Relaxed crystal structures

Ti4NbTe4 (I4/m), relaxed in r2SCAN:
{"group": "I4/m", "cell": {"a": 10.264, "c": 3.748}, "sites": [["Nb", "2a", 0, 0, 0], ["Ti", "8h", 0.3169, 0.3865, 0], ["Te", "8h", 0.0643, 0.2796, 0]]}

Ti4VTe4 (I4/m), relaxed in r2SCAN:
{"group": "I4/m", "cell": {"a": 10.09, "c": 3.808}, "sites": [["V", "2a", 0, 0, 0], ["Ti", "8h", 0.3217, 0.3914, 0], ["Te", "8h", 0.0655, 0.2766, 0]]}

Ti4VHTe4 (I4/m), relaxed in r2SCAN:
{"group": "I4/m", "cell": {"a": 10.058, "c": 3.884}, "sites": [["V", "2a", 0, 0, 0], ["Ti", "8h", 0.3237, 0.3951, 0], ["Te", "8h", 0.0675, 0.2767, 0], ["H", "2b", 0, 0, 0.5]]}

ZrTi4Te4 (I4/m), relaxed in LDA:
{"group": "I4/m", "cell": {"a": 10.206, "c": 3.584}, "sites": [["Zr", "2a", 0, 0, 0], ["Ti", "8h", 0.3085, 0.3718, 0], ["Te", "8h", 0.0569, 0.2831, 0]]}

ZrTi4Te4 (I4/m), relaxed in r2SCAN:
{"group": "I4/m", "cell": {"a": 10.401, "c": 3.719}, "sites": [["Zr", "2a", 0, 0, 0], ["Ti", "8h", 0.3098, 0.3747, 0], ["Te", "8h", 0.0598, 0.2802, 0]]}

TiNb4Sb4 (I4/m), relaxed in LDA:
{"group": "I4/m", "cell": {"a": 10.156, "c": 3.521}, "sites": [["Ti", "2a", 0, 0, 0], ["Nb", "8h", 0.3114, 0.3693, 0], ["Sb", "8h", 0.0507, 0.2932, 0]]}

HfTi4Te4 (I4/m), relaxed in r2SCAN:
{"group": "I4/m", "cell": {"a": 10.378, "c": 3.697}, "sites": [["Hf", "2a", 0, 0, 0], ["Ti", "8h", 0.3093, 0.3735, 0], ["Te", "8h", 0.0584, 0.2799, 0]]}
